Relaxed structures from a DFT study of an O vacancy in amorphous In-Ga oxide (In:Ga = 2:1)

They can include metastable forms and reference structures, such as a clean host or a free molecule. Learned potentials proposed many of the starting structures, and made any amorphous part.

A periodic cell (Ga24In48O107, charge +2), relaxed in r2SCAN:
179
Lattice="13.2815 0 0 0 13.2815 0 0 0 13.2815" pbc="T T T"
Ga 6.934 12.091 0.13
O 8.37 4.706 0.213
O 10.112 8.498 0.171
O 5.452 3.94 0.265
In 9.65 6.387 0.303
O 7.485 7.48 0.312
O 8.721 12.781 0.347
In 8.597 1.593 0.396
Ga 1.792 2.004 0.511
O 3.04 0.682 0.698
In 11.84 0.953 0.713
In 4.868 1.899 0.652
In 3.127 5.153 0.687
Ga 12.674 4.246 0.809
In 3.519 8.681 0.762
O 0.028 2.424 0.949
O 4.589 6.651 0.879
O 2.397 10.538 0.859
O 5.22 12.008 0.908
Ga 6.97 4.276 1.323
O 2.948 3.188 1.381
O 10.382 2.116 1.528
In 8.373 8.939 1.476
In 11.675 9.153 1.514
O 12.688 7.343 1.677
O 5.256 9.104 1.741
O 7.536 10.874 1.673
O 7.455 2.56 1.823
O 11.44 12.568 1.787
In 9.401 11.928 2.164
O 9.854 6.841 2.38
O 12.114 4.502 2.512
O 12.998 10.433 2.527
In 5.646 7.247 2.621
O 2.48 8.38 2.623
O 9.946 9.874 2.587
O 5.01 1.504 2.692
O 2.556 5.384 2.666
O 6.777 5.483 2.67
In 5.579 10.894 2.684
In 1.726 10.297 2.893
In 6.954 1.207 3.345
Ga 2.81 3.548 3.295
In 11.72 6.381 3.326
Ga 12.273 11.939 3.305
O 8.73 0.162 3.397
In 10.83 3.032 3.354
O 7.378 8.182 3.371
O 2.287 1.573 3.5
O 3.481 11.401 3.568
Ga 2.682 6.907 3.652
In 3.8 0.205 3.771
In 8.424 6.259 3.795
O 9.541 4.524 4.046
O 6.056 12.615 3.989
O 11.917 8.316 4.245
O 0.428 12.607 4.205
O 12.369 1.893 4.294
O 4.433 7.044 4.292
O 10.757 11.641 4.334
O 4.301 3.978 4.363
O 1.362 3.642 4.484
Ga 0.896 1.784 4.645
In 10.23 9.511 4.72
O 5.731 10.07 4.724
O 6.903 2.404 5.044
O 1.441 6.727 5
Ga 7.204 8.844 5.145
O 1.391 9.937 5.091
In 9.747 0.035 5.186
O 10.021 2.146 5.263
O 12.285 5.366 5.289
Ga 5.125 2.711 5.377
O 8.98 7.78 5.361
Ga 0.821 5.029 5.478
O 8.179 10.474 5.458
Ga 6.738 11.735 5.455
O 4.366 1.092 5.625
In 8.505 3.621 5.623
O 7.234 5.454 5.572
In 5.127 5.612 5.617
In 3.78 10.671 5.601
In 0.191 8.262 5.676
Ga 0.863 11.641 5.681
Ga 11.88 1.822 6.123
O 2.529 12.317 6.194
O 0.558 1.494 6.483
O 8.146 12.779 6.545
O 11.248 0.176 6.621
O 6.596 8.08 6.75
O 10.449 10.088 6.802
O 5.426 11.688 6.818
Ga 11.453 5.695 6.913
O 11.876 7.532 6.903
O 5.008 3.733 6.963
O 9.739 5.009 7.059
O 3.759 6.196 7.1
In 8.22 6.655 7.124
O 3.942 9.299 7.087
O 1.294 4.652 7.209
Ga 8.919 11.062 7.258
O 11.714 3.217 7.37
O 0.019 11.63 7.353
In 4.796 0.283 7.468
O 8.318 2.77 7.675
Ga 3.091 7.811 7.668
O 1.265 8.279 7.668
In 1.48 0.102 7.84
Ga 10.801 8.666 7.878
In 5.83 9.634 8.005
In 3.201 4.408 8.104
Ga 10.014 3.364 8.229
O 7.701 10.393 8.445
In 8.384 0.686 8.459
O 3.206 1.026 8.516
In 11.61 12.76 8.527
O 6.175 1.322 8.639
In 6.446 3.534 8.571
In 0.078 3.635 8.583
O 7.177 5.573 8.603
O 9.45 7.649 8.55
O 12.204 5.572 8.672
O 9.655 12.081 8.714
In 0.657 10.29 8.892
O 10.35 1.475 9.007
O 12.114 9.053 9.119
O 2.173 11.702 9.1
In 0.093 7.287 9.227
O 0.019 0.574 9.403
O 3.941 7.701 9.351
O 1.993 3.272 9.457
O 4.71 4.546 9.578
In 5.645 6.519 9.577
O 5.123 10.666 9.652
O 9.963 4.022 9.947
O 1.483 6.029 10.116
O 6.605 8.396 10.141
O 12.415 11.404 10.248
Ga 3.604 11.561 10.166
In 8.241 11.271 10.312
O 7.786 13.265 10.345
In 8.597 7.924 10.44
O 1.322 9.002 10.427
In 2.925 1.563 10.514
O 12.628 3.66 10.642
O 6.79 3.199 10.675
In 11.307 5.426 10.763
O 9.548 9.723 10.803
In 6.111 1.078 10.914
In 11.041 2.16 10.854
Ga 13.257 12.895 11.049
O 4.144 13.127 11.028
O 12.246 7.272 11.146
In 2.825 7.358 11.054
In 11.544 9.489 11.171
Ga 5.495 9.729 11.241
In 1.425 4.264 11.315
In 8.371 4.273 11.444
O 9.353 6.251 11.382
Ga 5.078 4.168 11.533
O 6.206 5.754 11.521
O 4.488 2.383 11.638
O 3.575 10.53 11.736
O 3.385 5.178 11.9
O 6.847 10.859 11.935
O 11.977 0.626 11.959
O 1.628 2.255 11.977
O 9.391 2.457 12.025
O 4.728 8.256 12.117
O 1.33 12.222 12.052
In 1.35 10.097 12.279
Ga 5.914 6.99 12.846
O 1.935 7.887 12.866
O 12.719 9.456 12.867
O 6.503 0.791 12.983
O 11.492 5.24 12.987
In 13.228 7.059 13.015
In 3.426 12.177 13.101
O 0.902 5.08 13.272

A periodic cell (Ga24In48O107, charge +2), relaxed in HSE06:
179
Lattice="13.2815 0 0 0 13.2815 0 0 0 13.2815" pbc="T T T"
Ga 6.924 12.09 0.126
O 8.363 4.708 0.208
O 10.052 8.473 0.207
O 5.451 3.921 0.271
In 9.647 6.372 0.322
In 8.616 1.587 0.404
O 7.412 7.463 0.407
O 8.7 12.787 0.374
Ga 1.798 2.019 0.484
O 3.052 0.7 0.647
In 4.883 1.885 0.639
In 11.842 0.949 0.719
In 3.127 5.142 0.691
Ga 12.671 4.25 0.802
In 3.494 8.683 0.785
O 0.026 2.423 0.912
O 4.559 6.659 0.877
O 2.383 10.542 0.871
O 5.216 11.997 0.907
Ga 6.971 4.265 1.323
O 2.935 3.188 1.388
In 8.357 8.936 1.494
In 11.648 9.157 1.476
O 10.392 2.094 1.555
O 12.644 7.348 1.634
O 7.526 10.863 1.671
O 7.454 2.54 1.806
O 5.209 9.104 1.782
O 11.423 12.569 1.786
In 9.386 11.924 2.172
O 9.855 6.793 2.398
O 12.11 4.508 2.505
O 12.983 10.411 2.492
In 5.671 7.237 2.589
O 2.443 8.382 2.627
O 9.942 9.875 2.587
O 5.021 1.467 2.667
O 2.565 5.382 2.663
O 6.784 5.468 2.672
In 5.572 10.897 2.686
In 1.705 10.301 2.903
In 6.956 1.204 3.343
Ga 2.818 3.551 3.298
In 11.731 6.391 3.307
Ga 12.257 11.904 3.288
O 8.711 0.134 3.419
In 10.839 3.039 3.364
O 7.375 8.172 3.382
O 2.303 1.578 3.532
Ga 2.695 6.91 3.643
O 3.467 11.414 3.583
In 3.81 0.21 3.78
In 8.422 6.242 3.804
O 6.056 12.614 3.989
O 9.521 4.496 4.055
O 0.416 12.553 4.18
O 12.385 1.929 4.315
O 4.452 7.018 4.254
O 11.914 8.299 4.256
O 10.753 11.63 4.337
O 4.311 3.964 4.367
O 1.384 3.657 4.499
Ga 0.909 1.817 4.665
In 10.234 9.498 4.716
O 5.728 10.088 4.73
O 6.908 2.411 5.026
O 1.454 6.732 4.994
Ga 7.204 8.851 5.144
O 1.365 9.926 5.088
In 9.755 0.028 5.188
O 10.028 2.133 5.262
O 12.3 5.38 5.291
Ga 5.137 2.708 5.389
O 8.976 7.777 5.355
Ga 0.831 5.043 5.484
O 8.168 10.48 5.469
Ga 6.736 11.739 5.453
O 4.393 1.084 5.629
In 8.509 3.606 5.63
O 7.23 5.454 5.579
In 5.128 5.604 5.595
In 3.783 10.688 5.604
In 0.197 8.249 5.67
Ga 0.853 11.632 5.676
Ga 11.888 1.82 6.133
O 2.514 12.299 6.2
O 0.564 1.468 6.481
O 11.248 0.179 6.624
O 8.162 12.782 6.552
O 6.616 8.115 6.762
O 10.428 10.073 6.795
O 5.427 11.712 6.823
Ga 11.457 5.703 6.909
O 11.888 7.535 6.898
O 5.015 3.73 6.968
O 9.75 5.014 7.064
O 3.768 6.196 7.075
In 8.215 6.662 7.119
O 3.95 9.299 7.07
O 1.312 4.657 7.21
Ga 8.913 11.062 7.262
O 11.729 3.209 7.389
O 0.021 11.616 7.354
In 4.804 0.306 7.479
O 8.326 2.781 7.677
Ga 3.109 7.809 7.663
O 1.28 8.266 7.678
In 1.48 0.085 7.844
Ga 10.808 8.661 7.865
In 5.829 9.675 7.977
In 3.221 4.42 8.098
Ga 10.024 3.371 8.236
In 8.397 0.69 8.453
O 3.197 1.015 8.512
O 9.446 7.661 8.54
O 7.69 10.417 8.458
In 11.617 12.746 8.512
O 6.181 1.341 8.636
In 6.456 3.552 8.576
In 0.087 3.676 8.586
O 7.162 5.591 8.588
O 12.213 5.588 8.67
O 9.67 12.076 8.712
In 0.673 10.288 8.886
O 10.34 1.487 9.016
O 12.127 9.048 9.1
O 2.177 11.694 9.102
In 0.098 7.292 9.232
O 0.008 0.538 9.395
O 2.004 3.299 9.447
O 3.94 7.663 9.352
O 4.721 4.555 9.573
In 5.661 6.527 9.598
O 5.087 10.613 9.654
O 9.978 4.027 9.958
O 1.466 6.059 10.163
O 6.635 8.374 10.2
O 12.41 11.397 10.239
Ga 3.602 11.562 10.178
In 8.258 11.273 10.311
O 7.778 13.256 10.314
In 8.626 7.924 10.437
O 1.314 9.023 10.437
In 2.952 1.584 10.498
O 12.632 3.664 10.631
O 6.818 3.215 10.667
In 11.052 2.159 10.849
In 11.312 5.426 10.776
O 9.562 9.723 10.811
In 6.128 1.086 10.903
Ga 13.243 12.884 11.048
O 4.151 13.141 10.997
O 12.239 7.27 11.144
In 2.817 7.393 11.054
In 11.566 9.518 11.123
Ga 5.515 9.721 11.239
In 1.435 4.277 11.311
O 9.348 6.248 11.39
Ga 5.074 4.177 11.532
In 8.398 4.254 11.456
O 6.176 5.763 11.535
O 4.517 2.388 11.609
O 3.561 10.557 11.753
O 3.379 5.167 11.913
O 6.852 10.872 11.921
O 11.979 0.634 11.964
O 1.66 2.28 11.954
O 9.42 2.452 12.044
O 4.71 8.279 12.125
O 1.304 12.216 12.062
In 1.334 10.11 12.293
Ga 5.885 7.003 12.847
O 12.689 9.468 12.84
O 1.925 7.913 12.86
O 6.499 0.782 12.963
O 11.475 5.225 12.984
In 13.235 7.065 12.996
In 3.419 12.171 13.116
O 0.89 5.091 13.263

A periodic cell (Ga24In48O107), relaxed in r2SCAN:
179
Lattice="13.2815 0 0 0 13.2815 0 0 0 13.2815" pbc="T T T"
O 12.657 9.212 0.146
O 5.446 3.839 0.227
O 8.264 4.928 0.181
In 10.001 6.205 0.248
In 0.27 11.121 0.223
Ga 7.078 11.96 0.162
In 8.605 1.462 0.285
Ga 1.748 1.591 0.311
O 8.832 12.645 0.307
O 3.229 0.468 0.471
In 12.005 0.794 0.51
In 4.857 1.799 0.52
In 3.204 4.879 0.592
O 6.842 7.798 0.636
In 3.257 8.588 0.614
Ga 12.699 4.129 0.668
O 4.356 6.662 0.735
O 0.079 2.383 0.78
O 2.293 10.604 0.794
O 5.391 11.826 0.939
O 2.874 2.896 1.228
O 10.437 1.835 1.313
Ga 6.962 4.273 1.291
O 12.127 6.846 1.387
In 8.542 8.737 1.438
O 11.694 12.319 1.61
O 7.669 10.7 1.69
O 7.67 2.612 1.775
In 12.008 8.823 2.101
In 9.575 11.773 2.124
O 9.587 6.908 2.21
O 4.509 9.189 2.151
O 1.941 8.067 2.296
O 11.973 4.296 2.35
In 5.582 7.347 2.428
O 2.514 5.137 2.517
O 10.148 9.714 2.499
O 0.053 10.491 2.51
O 5.133 1.48 2.558
O 6.617 5.453 2.663
In 5.73 10.779 2.74
In 2.137 10.109 2.905
In 10.696 2.826 3.103
O 8.847 0.154 3.199
In 7.066 1.215 3.236
Ga 2.693 3.321 3.167
Ga 12.405 11.931 3.328
O 2.294 1.381 3.437
In 11.404 6.005 3.375
Ga 2.549 6.726 3.417
O 7.248 8.228 3.412
O 3.621 11.471 3.622
In 3.972 0.204 3.665
In 8.265 6.328 3.751
O 9.642 4.682 3.901
O 6.212 12.619 3.922
O 4.296 6.909 4.041
O 12.254 1.684 4.069
O 11.915 7.981 4.061
O 10.746 11.646 4.151
O 1.194 3.443 4.295
O 4.181 3.727 4.298
O 0.453 12.611 4.381
Ga 0.792 1.49 4.483
O 1.37 6.548 4.817
O 5.805 10.123 4.791
O 6.924 2.482 4.878
In 10.564 9.524 4.929
O 9.922 2.202 5.024
O 1.894 9.762 4.96
In 9.677 0.014 5.07
Ga 7.327 8.924 5.184
Ga 5.135 2.542 5.342
O 12.254 5.269 5.279
In 5.093 5.444 5.289
O 9.057 7.839 5.305
Ga 0.793 4.846 5.357
In 8.51 3.735 5.498
O 7.226 5.526 5.519
O 8.235 10.59 5.495
Ga 6.711 11.791 5.49
O 4.491 0.876 5.623
In 0.307 8.215 5.593
O 12.648 10.089 5.601
In 3.766 10.682 5.645
Ga 0.763 11.257 5.67
Ga 11.792 1.905 5.901
O 0.414 1.542 6.333
O 11.139 0.282 6.473
O 8.11 12.87 6.504
O 2.223 11.961 6.584
O 5.069 3.656 6.832
Ga 11.488 5.726 6.891
O 3.859 6.049 6.884
O 6.804 8.249 6.864
O 5.382 11.705 6.866
O 9.742 5.112 6.97
O 11.933 7.574 6.975
O 4.077 9.215 7.005
O 10.318 10.011 6.988
O 1.288 4.461 7.088
O 11.638 3.234 7.224
In 8.336 6.788 7.186
Ga 8.871 11.093 7.301
O 1.447 7.952 7.436
O 8.327 2.86 7.504
Ga 3.257 7.672 7.454
In 4.71 0.249 7.677
In 1.279 0.223 7.761
In 3.244 4.28 7.91
In 5.798 9.746 8.038
O 13.115 11.932 8.041
O 2.997 1.363 8.078
Ga 9.989 3.451 8.124
Ga 10.959 8.763 8.126
In 8.332 0.761 8.342
O 6.249 1.415 8.528
In 0.088 3.347 8.48
In 6.486 3.579 8.455
In 11.502 13.224 8.464
O 12.262 5.512 8.605
O 7.273 5.578 8.565
O 7.617 10.6 8.553
O 9.696 12.204 8.647
O 9.622 7.643 8.728
In 0.138 7.247 8.892
O 10.225 1.606 8.959
O 13.143 1.229 9.207
O 4.111 7.642 9.161
O 12.4 9.104 9.288
O 2.046 3.401 9.435
O 4.746 4.505 9.434
In 5.736 6.473 9.546
In 0.436 10.821 9.673
O 9.962 4.073 9.85
O 4.989 10.429 9.855
O 4.406 13.108 9.863
O 1.549 6.407 10.135
O 2.293 10.039 10.073
In 2.97 1.503 10.192
O 1.666 12.784 10.202
O 7.889 0.071 10.295
In 8.491 11.407 10.325
O 6.831 8.244 10.374
Ga 3.521 11.5 10.471
O 6.753 3.243 10.63
O 12.704 3.741 10.552
O 9.83 9.855 10.555
In 11.373 5.457 10.65
In 8.855 8.003 10.727
In 2.801 8.062 10.688
In 6.167 1.043 10.794
In 10.937 2.377 10.829
In 1.434 4.45 11.149
Ga 0.371 0.54 11.155
Ga 5.896 9.629 11.212
O 9.431 6.13 11.349
O 12.238 7.27 11.297
Ga 5.048 4.04 11.38
In 8.317 4.334 11.439
O 4.493 2.175 11.49
O 6.07 5.749 11.52
O 12.726 11.031 11.49
In 11.497 9.285 11.649
O 11.865 0.751 11.663
O 1.543 1.96 11.712
O 3.377 4.796 11.844
O 9.217 2.487 11.935
O 7.104 10.835 11.911
O 4.641 8.525 12.07
O 1.908 7.958 12.52
Ga 5.702 7.037 12.744
O 11.373 4.76 12.785
O 6.55 0.677 12.914
O 9.727 8.317 12.905
In 3.675 11.885 13.033
In 0.138 7.094 13.055
O 0.616 13.168 13.137
O 0.892 5.071 13.17

A periodic cell (Ga24In48O107), relaxed in HSE06:
179
Lattice="13.2815 0 0 0 13.2815 0 0 0 13.2815" pbc="T T T"
O 12.64 9.226 0.141
O 5.427 3.817 0.237
O 8.257 4.883 0.154
In 9.947 6.191 0.228
In 0.296 11.105 0.196
Ga 7.068 11.963 0.153
In 8.616 1.468 0.284
Ga 1.746 1.606 0.303
O 8.806 12.663 0.327
O 3.23 0.487 0.416
In 11.999 0.804 0.525
In 4.869 1.78 0.52
In 3.23 4.861 0.599
O 6.867 7.759 0.63
In 3.27 8.584 0.631
Ga 12.7 4.147 0.666
O 4.361 6.657 0.737
O 0.069 2.393 0.76
O 2.302 10.61 0.798
O 5.39 11.847 0.943
O 2.862 2.893 1.248
O 10.433 1.84 1.34
Ga 6.954 4.255 1.279
O 12.219 6.876 1.447
In 8.541 8.736 1.419
O 11.647 12.364 1.648
O 7.657 10.69 1.675
O 7.637 2.581 1.753
In 11.992 8.841 2.093
O 4.576 9.181 2.108
In 9.556 11.771 2.121
O 9.608 6.896 2.193
O 11.976 4.31 2.348
O 1.999 8.099 2.325
In 5.607 7.337 2.419
O 10.14 9.729 2.428
O 2.539 5.143 2.514
O 0.04 10.504 2.486
O 5.132 1.439 2.55
O 6.654 5.455 2.636
In 5.731 10.786 2.733
In 2.114 10.136 2.9
In 10.721 2.844 3.112
O 8.819 0.117 3.227
In 7.061 1.206 3.238
Ga 2.711 3.33 3.178
Ga 12.381 11.927 3.322
In 11.427 6.025 3.361
Ga 2.574 6.729 3.418
O 7.263 8.21 3.416
O 2.314 1.388 3.48
O 3.611 11.473 3.629
In 3.978 0.203 3.698
In 8.283 6.327 3.741
O 9.656 4.692 3.912
O 6.2 12.616 3.931
O 4.325 6.89 4.029
O 12.276 1.731 4.088
O 11.901 8.008 4.062
O 10.735 11.606 4.17
O 1.224 3.464 4.315
O 4.209 3.732 4.297
O 0.427 12.599 4.373
Ga 0.806 1.528 4.501
O 1.378 6.56 4.809
O 5.801 10.123 4.781
O 6.93 2.484 4.865
O 1.894 9.769 4.946
O 9.923 2.199 5.009
In 10.592 9.514 4.967
In 9.678 0.005 5.07
Ga 7.33 8.924 5.178
O 12.268 5.299 5.282
In 5.101 5.448 5.299
O 9.059 7.847 5.31
Ga 5.149 2.55 5.35
Ga 0.801 4.866 5.368
In 8.514 3.733 5.487
O 7.23 5.52 5.499
O 8.212 10.591 5.522
Ga 6.704 11.786 5.49
O 4.506 0.888 5.638
In 0.315 8.212 5.596
O 12.667 10.074 5.634
In 3.758 10.67 5.643
Ga 0.768 11.255 5.644
Ga 11.794 1.908 5.908
O 0.414 1.53 6.34
O 11.135 0.287 6.462
O 8.118 12.873 6.507
O 2.206 11.952 6.583
O 5.06 3.66 6.838
Ga 11.488 5.732 6.893
O 3.855 6.051 6.877
O 6.806 8.26 6.859
O 5.371 11.711 6.86
O 9.744 5.121 6.975
O 11.934 7.576 6.971
O 4.079 9.215 7.011
O 10.315 10.008 7
O 1.29 4.457 7.096
O 11.64 3.237 7.228
In 8.33 6.795 7.181
Ga 8.869 11.092 7.306
O 1.452 7.929 7.431
O 8.323 2.874 7.497
Ga 3.265 7.671 7.469
In 4.703 0.252 7.684
In 1.261 0.211 7.768
In 3.243 4.297 7.918
In 5.804 9.767 8.013
O 2.977 1.323 8.099
Ga 9.985 3.458 8.116
Ga 10.966 8.755 8.126
O 13.102 11.943 8.082
In 8.32 0.763 8.33
In 6.481 3.588 8.45
In 11.489 13.224 8.448
O 6.244 1.422 8.515
In 0.09 3.345 8.487
O 7.235 5.594 8.531
O 12.256 5.532 8.613
O 7.615 10.597 8.555
O 9.696 12.199 8.649
O 9.607 7.661 8.722
O 10.208 1.599 8.94
In 0.144 7.246 8.883
O 13.112 1.242 9.197
O 4.085 7.606 9.184
O 12.407 9.091 9.286
O 2.045 3.41 9.435
O 4.745 4.508 9.428
In 5.734 6.475 9.563
In 0.436 10.821 9.684
O 9.987 4.054 9.849
O 4.994 10.395 9.842
O 4.403 13.091 9.855
O 2.29 10.045 10.076
In 2.958 1.486 10.197
O 1.524 6.438 10.167
O 1.64 12.795 10.213
O 7.864 0.057 10.261
In 8.486 11.404 10.316
O 6.841 8.219 10.414
Ga 3.548 11.479 10.472
O 6.762 3.252 10.614
O 12.704 3.753 10.553
O 9.812 9.854 10.599
In 11.375 5.455 10.664
In 8.863 7.989 10.725
In 2.792 8.078 10.707
In 6.164 1.043 10.778
In 10.951 2.352 10.794
In 1.432 4.469 11.142
Ga 0.366 0.535 11.174
Ga 5.904 9.62 11.209
O 9.414 6.105 11.322
O 12.214 7.272 11.322
O 4.5 2.174 11.447
Ga 5.034 4.036 11.36
In 8.342 4.292 11.425
O 6.024 5.746 11.523
O 12.731 11.011 11.487
O 11.87 0.763 11.681
O 1.538 1.949 11.708
In 11.492 9.281 11.653
O 9.253 2.466 11.933
O 3.361 4.76 11.859
O 7.093 10.849 11.898
O 4.644 8.531 12.077
O 1.91 7.977 12.542
Ga 5.697 7.041 12.743
O 11.369 4.806 12.805
O 6.543 0.685 12.886
O 9.711 8.278 12.895
In 3.683 11.888 13.036
In 0.135 7.102 13.055
O 0.879 5.082 13.153
O 0.595 13.158 13.16

A periodic cell (Ga24In48O107), relaxed in r2SCAN:
179
Lattice="13.2815 0 0 0 13.2815 0 0 0 13.2815" pbc="T T T"
O 8.39 4.807 0.024
O 10.107 8.41 0.086
O 12.775 9.183 0.129
O 3.249 0.6 0.198
In 8.645 1.571 0.168
O 5.499 3.881 0.154
In 0.126 11.174 0.216
Ga 7.068 12.044 0.152
Ga 1.729 1.67 0.255
In 10.025 6.242 0.263
In 11.975 0.852 0.446
In 3.641 11.949 0.39
O 8.805 12.72 0.355
In 4.904 1.86 0.515
In 3.189 4.929 0.588
O 7.02 7.639 0.571
In 3.309 8.64 0.584
Ga 12.733 4.174 0.681
O 4.415 6.664 0.713
O 0.081 2.411 0.779
O 2.157 10.626 0.89
O 2.905 2.92 1.212
Ga 7.04 4.29 1.183
O 5.505 12.076 1.185
O 10.432 1.867 1.343
O 12.227 6.78 1.404
In 8.533 8.738 1.528
O 11.697 12.335 1.549
O 7.693 10.699 1.649
O 7.612 2.581 1.674
In 11.793 8.76 1.943
O 4.766 9.215 1.895
In 9.56 11.817 2.136
O 9.647 6.855 2.26
O 2.106 8.098 2.321
O 12.043 4.276 2.388
In 5.641 7.309 2.366
O 2.6 5.131 2.547
O 13.174 10.422 2.518
O 5.099 1.466 2.559
O 6.711 5.427 2.591
O 10.079 9.745 2.675
In 5.822 10.757 2.783
In 1.942 10.111 2.949
In 10.763 2.82 3.141
O 8.822 0.163 3.243
In 7.053 1.208 3.189
Ga 2.757 3.3 3.168
Ga 12.394 11.943 3.297
O 2.342 1.346 3.432
In 11.467 5.989 3.386
Ga 2.616 6.725 3.436
O 7.273 8.205 3.386
O 3.589 11.421 3.564
In 4.019 0.163 3.759
In 8.304 6.279 3.758
O 9.675 4.639 3.939
O 4.381 6.918 4.018
O 11.928 7.978 3.998
O 6.194 12.623 3.983
O 12.29 1.654 4.106
O 10.762 11.731 4.149
O 1.263 3.419 4.309
O 4.237 3.71 4.321
O 0.497 12.549 4.331
Ga 0.835 1.481 4.478
O 1.396 6.516 4.8
O 5.805 10.079 4.783
O 6.975 2.441 4.876
In 10.587 9.531 4.856
O 1.876 9.72 4.983
In 9.703 0.037 5.093
O 9.986 2.191 5.068
Ga 7.339 8.888 5.177
O 12.276 5.198 5.296
In 5.108 5.442 5.288
O 9.046 7.794 5.284
Ga 5.198 2.534 5.374
Ga 0.826 4.817 5.374
In 8.561 3.683 5.535
O 7.242 5.467 5.532
O 8.205 10.563 5.508
Ga 6.707 11.764 5.526
In 0.28 8.17 5.553
O 12.641 10.062 5.621
In 3.767 10.627 5.624
O 4.506 0.892 5.677
Ga 0.75 11.225 5.669
Ga 11.836 1.888 5.958
O 0.444 1.498 6.323
O 8.132 12.843 6.514
O 11.12 0.3 6.56
O 2.215 11.922 6.575
O 6.789 8.157 6.829
O 5.131 3.652 6.861
Ga 11.486 5.678 6.891
O 3.849 6.023 6.858
O 11.91 7.527 6.867
O 4.105 9.121 6.92
O 10.342 10.055 6.903
O 5.362 11.67 6.854
O 9.745 5.039 7.025
O 1.285 4.441 7.118
In 8.323 6.705 7.112
O 11.651 3.183 7.336
Ga 8.888 11.082 7.3
Ga 3.187 7.648 7.41
O 1.378 7.891 7.413
O 8.347 2.849 7.565
In 4.706 0.184 7.71
In 1.28 0.179 7.758
In 3.274 4.265 7.897
Ga 11.008 8.757 7.96
O 2.999 1.282 8.1
In 5.818 9.602 8.065
O 13.085 11.932 8.091
In 8.313 0.726 8.299
Ga 10.014 3.426 8.262
O 6.253 1.367 8.55
In 6.519 3.56 8.499
O 9.597 7.703 8.507
O 7.623 10.594 8.538
In 11.502 13.244 8.547
In 0.114 3.36 8.577
O 12.153 5.546 8.633
O 7.381 5.6 8.746
O 9.71 12.164 8.693
In 0.097 7.224 8.94
O 10.159 1.577 9.035
O 4.031 7.622 9.1
O 13.212 1.211 9.209
O 12.319 9.066 9.243
O 2.157 3.395 9.43
O 4.81 4.525 9.436
In 5.678 6.52 9.488
O 4.846 10.474 9.634
In 0.291 10.783 9.728
O 4.4 13.117 9.935
O 2.161 10.013 10.012
O 9.879 3.966 10.069
O 1.588 6.459 10.113
O 6.637 8.407 10.117
In 2.98 1.503 10.214
In 8.648 8.062 10.298
In 8.444 11.407 10.338
Ga 3.36 11.514 10.304
O 1.696 12.733 10.27
O 8.005 0.163 10.351
O 12.922 3.911 10.562
O 6.876 3.237 10.655
In 11.412 5.34 10.747
In 2.803 8.11 10.671
In 6.141 0.988 10.785
O 9.667 9.788 10.753
Ga 0.31 0.651 11.103
In 10.007 1.919 11.098
In 1.538 4.541 11.118
In 8.152 4.785 11.205
Ga 5.554 9.93 11.243
O 9.459 6.427 11.308
O 12.272 7.232 11.305
O 4.535 2.229 11.439
Ga 5.094 4.05 11.383
O 6.166 5.799 11.463
O 12.529 11.002 11.503
O 11.785 0.837 11.604
O 1.525 2.006 11.674
In 11.398 9.175 11.738
O 3.456 4.876 11.84
O 6.989 10.952 11.877
O 4.671 8.428 11.98
O 4.041 10.988 11.956
O 1.981 7.933 12.532
Ga 5.742 7.077 12.711
O 11.356 4.768 12.837
O 6.533 0.696 12.867
In 0.197 7.108 13.057
O 0.58 13.202 13.091
O 0.953 5.087 13.199
